Relaxed structures from a DFT study of interstitial Fe inside the layer in free-standing monolayer 2H-MoSe2

They can include metastable forms and reference structures, such as a clean host or a free molecule. Learned potentials proposed many of the starting structures, and made any amorphous part.

A slab (FeMo36Se72, net moment 2 μB), relaxed in r2SCAN+rVV10:
109
Lattice="19.822 0 0 -9.911 17.1663 0 0 0 19" pbc="T T F"
Se 6.6 1.909 7.324
Se 9.911 1.908 7.31
Se 13.223 1.909 7.324
Se -1.65 4.752 7.341
Se 1.651 4.752 7.341
Se 4.953 4.76 7.324
Se 8.258 4.767 7.31
Se 11.564 4.767 7.31
Se 14.869 4.761 7.324
Se -3.303 7.626 7.309
Se 0 7.618 7.316
Se 3.304 7.625 7.31
Se 6.609 7.628 7.31
Se 9.911 7.63 7.309
Se 13.213 7.628 7.309
Se -4.958 10.492 7.31
Se -1.653 10.49 7.305
Se 1.653 10.489 7.305
Se 4.958 10.492 7.31
Se 8.265 10.496 7.324
Se 11.557 10.496 7.324
Se -6.619 13.36 7.341
Se -3.312 13.357 7.316
Se 0 13.353 7.306
Se 3.313 13.357 7.316
Se 6.62 13.361 7.341
Se -4.97 16.219 7.342
Se -1.655 16.214 7.31
Se 1.655 16.214 7.31
Se 4.97 16.219 7.342
Se 0 1.876 7.431
Se 3.298 1.903 7.36
Se 16.524 1.904 7.36
Se 9.911 13.358 7.36
Se -8.286 16.227 7.431
Se 8.286 16.228 7.431
Mo 3.328 0.017 9.029
Mo 6.618 -0.001 8.98
Mo 9.911 -0.001 8.966
Mo 13.205 -0.001 8.98
Mo 16.494 0.018 9.028
Mo 1.68 2.873 9.028
Mo 4.961 2.863 8.998
Mo 8.262 2.862 8.97
Mo 11.561 2.862 8.97
Mo 14.861 2.864 8.998
Mo 18.142 2.873 9.028
Mo -3.308 5.731 8.979
Mo 0 5.724 8.991
Mo 3.308 5.73 8.979
Mo 6.61 5.723 8.97
Mo 9.911 5.721 8.965
Mo 13.212 5.723 8.969
Mo -4.955 8.583 8.965
Mo -1.652 8.584 8.966
Mo 1.653 8.584 8.966
Mo 4.955 8.583 8.965
Mo 8.259 8.579 8.97
Mo 11.562 8.58 8.97
Mo -6.602 11.435 8.979
Mo -3.302 11.443 8.966
Mo 0 11.444 8.961
Mo 3.302 11.443 8.966
Mo 6.602 11.435 8.979
Mo 9.911 11.437 8.998
Mo -4.953 14.303 8.992
Mo -1.65 14.304 8.966
Mo 1.651 14.305 8.966
Mo 4.953 14.303 8.992
Mo 8.263 14.275 9.028
Mo 11.561 14.274 9.028
Mo -0.001 -0.001 9.108
Se 6.625 1.908 10.639
Se 9.911 1.906 10.625
Se 13.197 1.909 10.638
Se 4.966 4.782 10.638
Se 8.263 4.77 10.625
Se 11.559 4.77 10.625
Se 14.856 4.783 10.638
Se -3.306 7.641 10.627
Se 0 7.643 10.63
Se 3.306 7.641 10.628
Se 6.607 7.629 10.624
Se 9.911 7.624 10.625
Se 13.215 7.63 10.624
Se -4.946 10.482 10.628
Se -1.649 10.492 10.621
Se 1.649 10.492 10.621
Se 4.946 10.482 10.628
Se 8.252 10.474 10.638
Se 11.57 10.474 10.638
Se -3.291 13.344 10.631
Se 0.001 13.348 10.621
Se 3.292 13.344 10.631
Se -1.64 16.208 10.628
Se 1.64 16.208 10.628
Se 3.331 1.922 10.683
Se 16.491 1.923 10.683
Se -1.67 4.807 10.654
Se 1.669 4.807 10.655
Se -6.582 13.316 10.655
Se 6.583 13.316 10.655
Se 9.911 13.32 10.683
Se -4.913 16.208 10.655
Se 4.913 16.208 10.655
Se -0.001 2.079 10.802
Se -8.113 16.126 10.802
Se 8.11 16.126 10.803
Fe -0.002 0 11.695

A slab (FeMo36Se72, net moment 2 μB), relaxed in HSE06:
109
Lattice="19.6876 0 0 -9.8438 17.05 0 0 0 19" pbc="T T F"
Se 6.555 1.893 7.148
Se 9.844 1.893 7.138
Se 13.132 1.894 7.147
Se 4.919 4.733 7.146
Se 8.202 4.731 7.138
Se 11.486 4.731 7.138
Se 14.768 4.734 7.146
Se -3.281 7.584 7.137
Se 0 7.583 7.142
Se 3.281 7.584 7.138
Se 6.561 7.571 7.137
Se 9.844 7.57 7.136
Se 13.127 7.571 7.137
Se -4.919 10.417 7.137
Se -1.64 10.424 7.137
Se 1.641 10.424 7.137
Se 4.92 10.417 7.137
Se 8.2 10.407 7.144
Se 11.488 10.407 7.144
Se 9.843 13.228 7.149
Se -6.563 13.25 7.144
Se -3.287 13.265 7.144
Se 0 13.264 7.137
Se 3.288 13.265 7.144
Se 6.565 13.252 7.146
Se -1.644 16.103 7.139
Se 1.644 16.103 7.139
Se 0 1.936 7.167
Se 3.274 1.896 7.162
Se 16.414 1.897 7.162
Se -1.645 4.749 7.154
Se 1.645 4.749 7.155
Se -8.234 16.095 7.211
Se -4.937 16.106 7.156
Se 4.936 16.107 7.156
Se 8.232 16.096 7.21
Mo 3.296 0.017 8.822
Mo 9.844 -0.001 8.788
Mo 16.391 0.018 8.822
Mo -0.002 0.103 8.84
Mo 4.92 2.845 8.804
Mo 8.204 2.839 8.79
Mo 11.483 2.839 8.79
Mo 14.767 2.846 8.804
Mo -1.658 2.872 8.821
Mo 1.658 2.872 8.821
Mo -3.287 5.7 8.796
Mo 0 5.699 8.802
Mo 3.287 5.7 8.796
Mo 6.563 5.68 8.79
Mo 9.844 5.677 8.787
Mo 13.124 5.68 8.79
Mo -4.921 8.525 8.788
Mo -1.641 8.532 8.789
Mo 1.641 8.532 8.79
Mo 4.921 8.525 8.788
Mo 8.201 8.511 8.788
Mo 11.486 8.511 8.788
Mo 9.844 11.34 8.8
Mo -6.552 11.356 8.794
Mo -3.28 11.365 8.789
Mo 0 11.371 8.787
Mo 3.281 11.366 8.789
Mo 6.553 11.356 8.794
Mo 8.213 14.129 8.811
Mo 11.477 14.125 8.811
Mo -4.927 14.205 8.802
Mo -1.64 14.209 8.789
Mo 1.64 14.209 8.789
Mo 4.927 14.206 8.802
Mo -3.279 17.047 8.796
Mo 3.279 17.047 8.796
Se 6.569 1.894 10.444
Se 9.844 1.892 10.439
Se 13.118 1.894 10.444
Se 4.927 4.746 10.446
Se 8.205 4.733 10.439
Se 11.482 4.733 10.439
Se 14.76 4.746 10.446
Se -3.284 7.592 10.443
Se 0 7.596 10.444
Se 3.284 7.592 10.443
Se 6.561 7.573 10.438
Se 9.844 7.568 10.438
Se 13.127 7.573 10.438
Se -4.915 10.412 10.442
Se -1.639 10.425 10.439
Se 1.639 10.425 10.439
Se 4.915 10.413 10.442
Se 8.195 10.396 10.442
Se 11.493 10.396 10.442
Se -3.277 13.258 10.441
Se 0 13.262 10.439
Se 3.277 13.258 10.441
Se -1.636 16.101 10.441
Se 1.636 16.101 10.441
Se 3.293 1.908 10.468
Se 16.394 1.909 10.468
Se 0 2.007 10.497
Se -1.655 4.778 10.456
Se 1.655 4.778 10.456
Se -6.547 13.231 10.459
Se 6.549 13.232 10.458
Se 9.844 13.204 10.469
Se -8.162 16.059 10.468
Se -4.906 16.099 10.454
Se 4.906 16.1 10.454
Se 8.161 16.061 10.469
Fe 0 0.025 11.864

A slab (FeMo36Se72, charge +1, net moment 3 μB), relaxed in HSE06:
109
Lattice="19.6876 0 0 -9.8438 17.05 0 0 0 19" pbc="T T F"
Se 6.559 1.885 7.684
Se 9.848 1.885 7.685
Se 4.912 4.73 7.685
Se 8.204 4.732 7.658
Se 11.495 4.73 7.685
Se -3.272 7.551 7.74
Se -0.009 7.551 7.74
Se 3.271 7.579 7.684
Se 6.559 7.58 7.658
Se 9.848 7.58 7.658
Se 13.136 7.579 7.684
Se -4.918 10.422 7.7
Se -1.64 10.411 7.708
Se 1.638 10.422 7.7
Se 4.916 10.428 7.684
Se 8.204 10.432 7.685
Se 11.491 10.428 7.684
Se -6.581 13.283 7.74
Se -3.288 13.265 7.708
Se 0.008 13.265 7.708
Se 3.301 13.283 7.74
Se -4.95 16.109 7.74
Se -1.64 16.099 7.7
Se 1.669 16.109 7.74
Se 3.261 1.883 7.764
Se 13.146 1.883 7.764
Se -1.64 4.685 7.842
Se 1.621 4.724 7.764
Se 14.786 4.724 7.764
Se 6.563 13.285 7.764
Se 9.844 13.285 7.764
Se -8.247 16.128 7.842
Se 4.966 16.128 7.842
Se -0.034 1.875 8.01
Se 16.441 1.874 8.01
Se 8.203 16.143 8.01
Mo 8.203 2.844 9.322
Mo 6.569 5.687 9.311
Mo 9.839 5.687 9.312
Mo 4.924 8.524 9.322
Mo 8.203 8.519 9.311
Mo 11.483 8.524 9.322
Mo 6.57 0.003 9.355
Mo 9.837 0.003 9.355
Mo 4.948 2.845 9.355
Mo 11.459 2.845 9.355
Mo -3.283 5.696 9.44
Mo 0.003 5.695 9.44
Mo 3.297 5.705 9.355
Mo 13.11 5.705 9.355
Mo -1.64 8.532 9.378
Mo 1.647 8.53 9.355
Mo 14.76 8.53 9.355
Mo 6.553 11.343 9.355
Mo 9.855 11.343 9.355
Mo -3.28 11.367 9.355
Mo -0.001 11.367 9.355
Mo 3.28 11.359 9.355
Mo 13.127 11.359 9.355
Mo -8.194 14.2 9.44
Mo -4.916 14.205 9.378
Mo -1.64 14.207 9.355
Mo 1.635 14.205 9.378
Mo 4.913 14.2 9.44
Mo -6.551 17.047 9.44
Mo 3.27 17.047 9.44
Mo 1.716 2.885 9.462
Mo 14.691 2.885 9.462
Mo 8.203 14.122 9.462
Mo -1.64 2.929 9.656
Mo -9.769 17.007 9.656
Mo 6.488 17.007 9.656
Se 6.594 1.904 10.996
Se 9.813 1.904 10.995
Se 8.204 4.746 10.964
Se 4.958 4.757 10.987
Se 11.449 4.757 10.987
Se -3.297 7.628 11.039
Se 0.017 7.628 11.039
Se 3.306 7.6 10.995
Se 6.571 7.573 10.964
Se 9.836 7.573 10.964
Se 13.101 7.6 10.996
Se -4.92 10.42 11.005
Se -1.64 10.434 11.014
Se 1.64 10.42 11.005
Se 4.915 10.387 10.995
Se 8.204 10.378 10.987
Se 11.492 10.388 10.996
Se -6.527 13.222 11.039
Se 3.246 13.222 11.039
Se -3.268 13.254 11.014
Se -0.012 13.254 11.014
Se -4.87 16.092 11.039
Se -1.64 16.102 11.005
Se 1.589 16.092 11.039
Se 3.392 1.914 11.068
Se 13.015 1.914 11.068
Se 1.713 4.823 11.068
Se 14.694 4.823 11.067
Se 6.524 13.156 11.067
Se 9.883 13.156 11.067
Se -1.64 4.876 11.174
Se -8.082 16.033 11.174
Se 4.802 16.033 11.174
Fe 18.048 0.947 11.274
Se 0.312 2.075 11.341
Se 16.096 2.075 11.342
Se 8.204 15.743 11.342

A slab (FeMo36Se72, charge +2, net moment 2 μB), relaxed in HSE06:
109
Lattice="19.6876 0 0 -9.8438 17.05 0 0 0 19" pbc="T T F"
Se 6.557 1.884 7.683
Se 9.851 1.885 7.683
Se 4.914 4.731 7.685
Se 8.204 4.728 7.656
Se 11.495 4.73 7.685
Se -3.273 7.551 7.74
Se -0.006 7.551 7.74
Se 3.271 7.577 7.682
Se 6.557 7.581 7.656
Se 9.851 7.581 7.656
Se 13.138 7.577 7.682
Se -4.915 10.423 7.698
Se -1.639 10.409 7.706
Se 1.636 10.423 7.699
Se 4.918 10.43 7.682
Se 8.204 10.429 7.684
Se 11.491 10.429 7.682
Se -6.581 13.281 7.74
Se -3.289 13.266 7.706
Se 0.01 13.266 7.706
Se 3.302 13.281 7.74
Se -4.948 16.11 7.74
Se -1.639 16.096 7.699
Se 1.669 16.109 7.74
Se 3.26 1.88 7.762
Se 13.148 1.88 7.761
Se -1.639 4.681 7.841
Se 1.618 4.724 7.762
Se 14.79 4.724 7.762
Se 6.562 13.287 7.762
Se 9.846 13.287 7.762
Se -8.249 16.129 7.841
Se 4.971 16.13 7.841
Se -0.034 1.874 8.014
Se 16.443 1.874 8.013
Se 8.205 16.143 8.013
Mo 8.204 2.84 9.322
Mo 6.573 5.688 9.312
Mo 9.836 5.689 9.312
Mo 4.922 8.525 9.322
Mo 8.204 8.514 9.312
Mo 11.487 8.525 9.322
Mo 6.574 0.004 9.356
Mo 9.834 0.004 9.355
Mo 4.946 2.844 9.356
Mo 11.463 2.843 9.355
Mo -3.279 5.695 9.441
Mo 0 5.695 9.441
Mo 3.295 5.702 9.355
Mo 13.112 5.702 9.355
Mo -1.64 8.531 9.378
Mo 1.651 8.532 9.355
Mo 14.758 8.532 9.355
Mo 6.554 11.345 9.355
Mo 9.855 11.345 9.355
Mo -3.276 11.369 9.355
Mo -0.003 11.369 9.355
Mo 3.281 11.355 9.355
Mo 13.128 11.355 9.355
Mo -8.191 14.203 9.441
Mo -4.915 14.205 9.378
Mo -1.64 14.203 9.355
Mo 1.637 14.205 9.378
Mo 4.913 14.203 9.441
Mo -6.552 17.043 9.441
Mo 3.273 17.043 9.441
Mo 1.72 2.887 9.462
Mo 14.689 2.886 9.462
Mo 8.204 14.118 9.462
Mo -1.64 2.929 9.661
Mo -9.768 17.006 9.661
Mo 6.49 17.006 9.66
Se 6.593 1.904 10.998
Se 9.816 1.904 10.998
Se 8.204 4.742 10.966
Se 4.96 4.757 10.988
Se 11.449 4.757 10.987
Se -3.298 7.629 11.04
Se 0.019 7.629 11.04
Se 3.306 7.598 10.998
Se 6.569 7.574 10.966
Se 9.839 7.574 10.966
Se 13.103 7.598 10.998
Se -4.917 10.421 11.007
Se -1.639 10.432 11.017
Se 1.638 10.421 11.007
Se 4.917 10.389 10.998
Se 8.204 10.377 10.987
Se 11.492 10.388 10.998
Se -6.526 13.22 11.04
Se 3.248 13.22 11.04
Se -3.269 13.254 11.017
Se -0.01 13.255 11.017
Se -4.868 16.092 11.04
Se -1.639 16.098 11.007
Se 1.589 16.093 11.04
Se 3.392 1.911 11.07
Se 13.017 1.91 11.07
Se 1.711 4.823 11.071
Se 14.698 4.823 11.07
Se 6.523 13.157 11.07
Se 9.885 13.157 11.07
Se -1.639 4.876 11.18
Se -8.082 16.032 11.18
Se 4.803 16.033 11.179
Fe 18.049 0.946 11.287
Se 0.315 2.076 11.344
Se 16.095 2.077 11.342
Se 8.206 15.74 11.344

A slab (FeMo36Se72, net moment 2 μB), relaxed in HSE06:
109
Lattice="19.6876 0 0 -9.8438 17.05 0 0 0 19" pbc="T T F"
Se 7.869 15.668 7.547
Se 16.195 2.015 7.806
Se 0.304 2.092 7.843
Se -1.623 4.897 7.922
Se 4.732 16.009 7.929
Fe 18.153 0.781 8.042
Se 13.03 1.896 8.034
Se 14.716 4.805 8.019
Se 6.47 13.127 8.028
Se 9.889 13.196 8.001
Se -8.061 16.064 7.957
Se 3.387 1.915 8.103
Se 6.591 1.906 8.141
Se 9.812 1.898 8.122
Se 11.454 4.749 8.105
Se 1.724 4.819 8.081
Se -3.286 7.635 8.056
Se 0.027 7.628 8.084
Se 3.304 7.597 8.136
Se 9.834 7.573 8.125
Se 13.109 7.6 8.087
Se -4.91 10.427 8.085
Se -1.635 10.436 8.099
Se 1.634 10.414 8.121
Se 4.898 10.379 8.121
Se 8.194 10.383 8.1
Se 11.496 10.398 8.081
Se -6.513 13.238 8.062
Se 3.215 13.206 8.079
Se -3.263 13.26 8.103
Se -0.02 13.251 8.112
Se -4.86 16.104 8.096
Se -1.642 16.101 8.123
Se 1.571 16.083 8.087
Se 8.2 4.743 8.15
Se 4.956 4.753 8.153
Se 6.564 7.572 8.152
Mo 6.413 16.967 9.443
Mo -1.643 2.972 9.453
Mo 0.226 0.008 9.595
Mo 14.713 2.87 9.623
Mo 8.179 14.138 9.56
Mo 11.47 2.843 9.743
Mo 1.722 2.906 9.709
Mo -3.276 5.704 9.653
Mo 0.004 5.704 9.689
Mo 13.121 5.701 9.724
Mo -4.924 8.534 9.731
Mo -1.64 8.535 9.732
Mo 6.545 11.333 9.747
Mo -6.555 11.36 9.729
Mo 9.853 11.361 9.711
Mo -8.183 14.21 9.656
Mo -4.905 14.206 9.741
Mo 4.876 14.187 9.669
Mo -6.521 17.035 9.719
Mo 3.249 17.037 9.682
Mo 6.583 0.003 9.78
Mo 9.833 0 9.77
Mo 4.959 2.849 9.793
Mo 8.213 2.848 9.799
Mo 3.304 5.715 9.787
Mo 6.576 5.692 9.811
Mo 9.848 5.69 9.783
Mo 1.646 8.531 9.775
Mo 4.924 8.526 9.801
Mo 8.21 8.525 9.783
Mo 11.486 8.529 9.755
Mo -3.279 11.367 9.752
Mo -0.006 11.365 9.769
Mo 3.27 11.353 9.77
Mo -1.641 14.204 9.771
Mo 1.621 14.197 9.751
Se 8.217 16.148 11.038
Se 16.446 1.847 11.084
Se -0.045 1.932 11.182
Se 13.162 1.892 11.334
Se -1.653 4.698 11.277
Se 14.793 4.716 11.316
Se 6.582 13.3 11.305
Se 9.815 13.309 11.287
Se 4.941 16.108 11.284
Se 3.276 1.886 11.39
Se 6.579 1.889 11.45
Se 9.867 1.893 11.428
Se 11.512 4.735 11.402
Se 1.624 4.752 11.385
Se -3.282 7.553 11.356
Se -0.018 7.558 11.383
Se 3.276 7.592 11.449
Se 9.862 7.59 11.428
Se 13.137 7.579 11.392
Se -4.927 10.417 11.392
Se -1.651 10.408 11.406
Se 1.631 10.421 11.428
Se 4.922 10.435 11.434
Se 8.221 10.447 11.4
Se 11.484 10.44 11.386
Se -6.585 13.268 11.355
Se -3.29 13.254 11.41
Se -0.001 13.258 11.42
Se 3.289 13.272 11.387
Se -8.171 16.08 11.364
Se -4.917 16.093 11.402
Se -1.632 16.095 11.431
Se 1.659 16.105 11.388
Se 4.928 4.743 11.452
Se 8.224 4.743 11.453
Se 6.577 7.593 11.453

A slab (FeMo36Se72, net moment 2 μB), relaxed in HSE06:
109
Lattice="19.6876 0 0 -9.8438 17.05 0 0 0 19" pbc="T T F"
Se 0.122 1.966 7.757
Se 16.281 1.966 7.758
Se -1.642 4.968 7.774
Se -8.004 15.987 7.774
Se 4.72 15.988 7.774
Se 8.202 15.96 7.757
Se 3.34 1.886 7.887
Se 6.583 1.894 7.924
Se 9.821 1.894 7.924
Se 13.063 1.886 7.888
Se 4.935 4.745 7.925
Se 8.202 4.74 7.933
Se 11.469 4.745 7.925
Se 1.662 4.793 7.887
Se 14.741 4.793 7.888
Se 3.29 7.597 7.924
Se 6.564 7.576 7.933
Se 9.839 7.576 7.933
Se 13.113 7.597 7.924
Se -3.299 7.65 7.912
Se 0.015 7.65 7.912
Se -4.914 10.425 7.926
Se -1.642 10.441 7.927
Se 1.629 10.425 7.926
Se 4.909 10.401 7.924
Se 8.202 10.403 7.925
Se 11.495 10.401 7.924
Se -6.51 13.211 7.912
Se 3.226 13.211 7.912
Se 6.523 13.213 7.888
Se 9.88 13.213 7.887
Se -3.264 13.251 7.927
Se -0.02 13.251 7.927
Se -4.853 16.081 7.912
Se -1.642 16.092 7.926
Se 1.568 16.081 7.912
Fe 18.046 0.948 8.914
Mo -1.642 3.186 9.443
Mo -9.547 16.878 9.443
Mo 6.263 16.878 9.443
Mo 1.694 2.874 9.497
Mo 14.709 2.874 9.497
Mo -3.275 5.746 9.534
Mo -0.009 5.746 9.534
Mo 8.202 14.145 9.497
Mo -8.147 14.184 9.534
Mo 4.863 14.184 9.535
Mo -6.514 17.013 9.534
Mo 3.23 17.013 9.535
Mo 6.585 -0.001 9.579
Mo 9.818 -0.001 9.579
Mo 4.938 2.835 9.563
Mo 8.202 2.846 9.583
Mo 11.465 2.835 9.563
Mo 3.283 5.702 9.563
Mo 6.565 5.686 9.583
Mo 9.839 5.686 9.583
Mo 13.12 5.702 9.563
Mo -4.935 8.547 9.579
Mo 1.65 8.547 9.579
Mo 4.924 8.523 9.583
Mo 8.202 8.521 9.583
Mo 11.48 8.523 9.584
Mo -1.642 8.557 9.574
Mo -6.551 11.346 9.579
Mo 3.267 11.346 9.579
Mo -3.278 11.369 9.587
Mo -0.006 11.369 9.587
Mo 6.546 11.355 9.563
Mo 9.857 11.355 9.563
Mo -4.896 14.193 9.574
Mo -1.642 14.204 9.587
Mo 1.611 14.193 9.574
Se -0.024 1.882 10.999
Se 16.427 1.882 10.999
Se 8.202 16.129 10.999
Se 3.271 1.889 11.18
Se 6.562 1.897 11.231
Se 9.841 1.897 11.231
Se 13.133 1.889 11.181
Se 1.63 4.731 11.18
Se 4.914 4.732 11.217
Se 8.202 4.739 11.236
Se 11.49 4.732 11.217
Se 14.774 4.731 11.18
Se -1.642 4.852 11.243
Se -3.291 7.604 11.217
Se 0.006 7.604 11.217
Se 3.282 7.578 11.231
Se 6.563 7.577 11.236
Se 9.84 7.577 11.236
Se 13.121 7.578 11.231
Se -4.92 10.422 11.241
Se -1.642 10.427 11.241
Se 1.636 10.422 11.241
Se 4.922 10.418 11.231
Se 8.202 10.428 11.217
Se 11.482 10.418 11.231
Se -6.545 13.242 11.217
Se 3.261 13.241 11.217
Se -3.277 13.258 11.241
Se -0.008 13.258 11.241
Se 6.561 13.272 11.18
Se 9.843 13.272 11.18
Se -8.105 16.046 11.243
Se 4.821 16.046 11.243
Se -4.897 16.097 11.217
Se -1.642 16.099 11.241
Se 1.612 16.097 11.217

A slab (FeMo36Se72, net moment 2 μB), relaxed in HSE06:
109
Lattice="19.6876 0 0 -9.8438 17.05 0 0 0 19" pbc="T T F"
Se 0.121 1.963 7.759
Se 16.287 1.966 7.758
Se -1.641 4.967 7.773
Se -8.003 15.987 7.773
Se 4.724 15.988 7.773
Se 8.206 15.963 7.759
Se 3.341 1.885 7.885
Se 6.584 1.893 7.92
Se 9.823 1.893 7.92
Se 13.066 1.886 7.885
Se 4.935 4.744 7.921
Se 8.203 4.74 7.929
Se 11.471 4.744 7.921
Se 1.663 4.791 7.885
Se 14.743 4.792 7.885
Se -3.298 7.65 7.908
Se 0.016 7.649 7.909
Se 3.291 7.596 7.92
Se 6.566 7.576 7.929
Se 9.84 7.576 7.929
Se 13.115 7.597 7.92
Se -4.912 10.425 7.922
Se -1.64 10.441 7.923
Se 1.631 10.425 7.921
Se 4.911 10.401 7.92
Se 8.203 10.403 7.921
Se 11.496 10.401 7.92
Se -6.508 13.211 7.909
Se 3.228 13.211 7.909
Se 6.526 13.214 7.885
Se 9.881 13.214 7.885
Se -3.262 13.25 7.923
Se -0.018 13.25 7.923
Se -4.852 16.081 7.909
Se -1.64 16.091 7.921
Se 1.571 16.081 7.909
Fe 18.048 0.947 8.924
Mo -1.642 3.188 9.443
Mo -9.544 16.875 9.444
Mo 6.264 16.878 9.444
Mo 1.695 2.873 9.495
Mo 14.711 2.873 9.495
Mo -3.274 5.746 9.532
Mo -0.008 5.746 9.532
Mo 8.203 14.145 9.495
Mo -8.144 14.183 9.532
Mo 4.865 14.184 9.532
Mo -6.512 17.012 9.532
Mo 3.231 17.012 9.532
Mo 6.587 -0.001 9.575
Mo 9.819 -0.001 9.575
Mo 4.939 2.835 9.56
Mo 8.203 2.846 9.579
Mo 11.467 2.835 9.56
Mo 3.284 5.702 9.56
Mo 6.566 5.685 9.579
Mo 9.84 5.685 9.579
Mo 13.122 5.702 9.56
Mo -4.933 8.547 9.575
Mo 1.652 8.547 9.575
Mo 4.925 8.523 9.579
Mo 8.203 8.521 9.579
Mo 11.481 8.523 9.579
Mo -1.641 8.557 9.57
Mo -6.549 11.346 9.575
Mo 3.268 11.346 9.575
Mo -3.277 11.369 9.583
Mo -0.004 11.369 9.583
Mo 6.548 11.355 9.56
Mo 9.859 11.354 9.56
Mo -4.894 14.192 9.57
Mo -1.64 14.203 9.583
Mo 1.613 14.192 9.57
Se -0.023 1.881 10.997
Se 16.428 1.882 10.999
Se 8.203 16.128 10.999
Se 3.273 1.888 11.178
Se 6.564 1.896 11.227
Se 9.842 1.896 11.227
Se 13.134 1.889 11.178
Se 1.631 4.731 11.178
Se 4.915 4.732 11.213
Se 8.203 4.739 11.232
Se 11.491 4.732 11.213
Se 14.775 4.732 11.178
Se -1.641 4.854 11.242
Se -3.289 7.605 11.214
Se 0.008 7.605 11.213
Se 3.284 7.578 11.227
Se 6.565 7.576 11.232
Se 9.841 7.576 11.232
Se 13.123 7.578 11.227
Se -4.918 10.421 11.237
Se -1.64 10.427 11.237
Se 1.637 10.421 11.237
Se 4.923 10.417 11.227
Se 8.203 10.427 11.213
Se 11.484 10.417 11.227
Se -6.542 13.24 11.214
Se 3.262 13.24 11.214
Se -3.274 13.257 11.237
Se -0.006 13.257 11.237
Se 6.562 13.271 11.178
Se 9.845 13.271 11.178
Se -8.101 16.043 11.242
Se 4.821 16.044 11.242
Se -4.894 16.096 11.214
Se -1.64 16.098 11.237
Se 1.613 16.096 11.214

A slab (FeMo36Se72, charge -1, net moment 1 μB), relaxed in HSE06:
109
Lattice="19.6876 0 0 -9.8438 17.05 0 0 0 19" pbc="T T F"
Se 0.134 2.362 7.566
Se 7.863 15.753 7.564
Se 16.347 1.929 7.787
Se -1.644 4.953 7.817
Se 4.731 15.998 7.817
Se 13.075 1.886 7.901
Se 14.748 4.784 7.901
Se 3.336 1.873 7.973
Se 6.575 1.894 7.992
Se 9.821 1.891 7.971
Se 4.941 4.747 8.001
Se 8.201 4.741 7.997
Se 11.469 4.745 7.962
Se 1.703 4.85 7.952
Se 3.297 7.608 8.005
Se 6.562 7.578 8.017
Se 9.839 7.578 7.997
Se 13.117 7.599 7.97
Se -3.291 7.65 7.952
Se 0.018 7.657 7.964
Se -4.917 10.435 7.985
Se -1.643 10.446 7.988
Se 1.631 10.425 8
Se 4.903 10.391 8.005
Se 8.203 10.397 8
Se 11.491 10.41 7.992
Se -6.536 13.242 7.998
Se -0.025 13.25 7.988
Se 3.221 13.206 7.964
Se 6.495 13.15 7.951
Se 9.89 13.225 7.972
Se -3.279 13.26 7.997
Se -8.131 16.062 7.983
Se -4.892 16.089 7.998
Se -1.651 16.091 7.985
Se 1.573 16.075 7.952
Fe 18.446 0.716 8.347
Mo -1.617 3.055 9.376
Mo 6.389 16.922 9.376
Mo 1.682 2.903 9.532
Mo 14.751 2.85 9.499
Mo 8.171 14.143 9.531
Mo 4.938 2.842 9.638
Mo 8.21 2.843 9.641
Mo 11.483 2.835 9.593
Mo -3.281 5.73 9.557
Mo -0.008 5.749 9.573
Mo 3.304 5.72 9.645
Mo 9.849 5.68 9.637
Mo 13.13 5.688 9.593
Mo -4.926 8.54 9.624
Mo 11.487 8.519 9.64
Mo -1.642 8.553 9.625
Mo 6.542 11.329 9.645
Mo -6.551 11.35 9.645
Mo -3.28 11.37 9.648
Mo 9.851 11.353 9.637
Mo -8.163 14.184 9.65
Mo -1.643 14.206 9.648
Mo 1.616 14.195 9.625
Mo 4.861 14.183 9.573
Mo -3.261 17.048 9.645
Mo -0.015 17.046 9.625
Mo 3.241 17.026 9.557
Mo 6.572 5.683 9.658
Mo 1.644 8.545 9.652
Mo 4.921 8.526 9.671
Mo 8.208 8.517 9.658
Mo -0.009 11.372 9.651
Mo 3.266 11.354 9.652
Mo -4.903 14.197 9.655
Mo -6.521 17.027 9.65
Mo -9.626 16.926 9.751
Se 16.477 1.854 10.989
Se -0.029 1.961 11.094
Se 8.132 16.096 11.093
Se 3.252 1.917 11.248
Se 13.169 1.889 11.193
Se 1.624 4.744 11.228
Se 14.792 4.701 11.193
Se -1.65 4.759 11.198
Se 6.547 13.272 11.228
Se 9.809 13.275 11.247
Se 4.898 16.099 11.198
Se 6.571 1.897 11.294
Se 9.867 1.895 11.271
Se 4.924 4.732 11.298
Se 8.22 4.731 11.297
Se 11.512 4.72 11.255
Se -3.285 7.573 11.255
Se -0.011 7.585 11.275
Se 3.275 7.586 11.316
Se 6.571 7.573 11.314
Se 9.857 7.566 11.297
Se 13.136 7.558 11.271
Se -4.917 10.408 11.296
Se -1.646 10.42 11.299
Se 1.629 10.426 11.309
Se 4.912 10.421 11.316
Se 8.207 10.42 11.298
Se 11.487 10.411 11.293
Se -6.542 13.229 11.3
Se -3.273 13.256 11.307
Se -0.003 13.266 11.299
Se 3.269 13.267 11.275
Se -4.884 16.101 11.301
Se -1.629 16.104 11.296
Se 1.643 16.109 11.255
Se -8.045 16.012 11.436
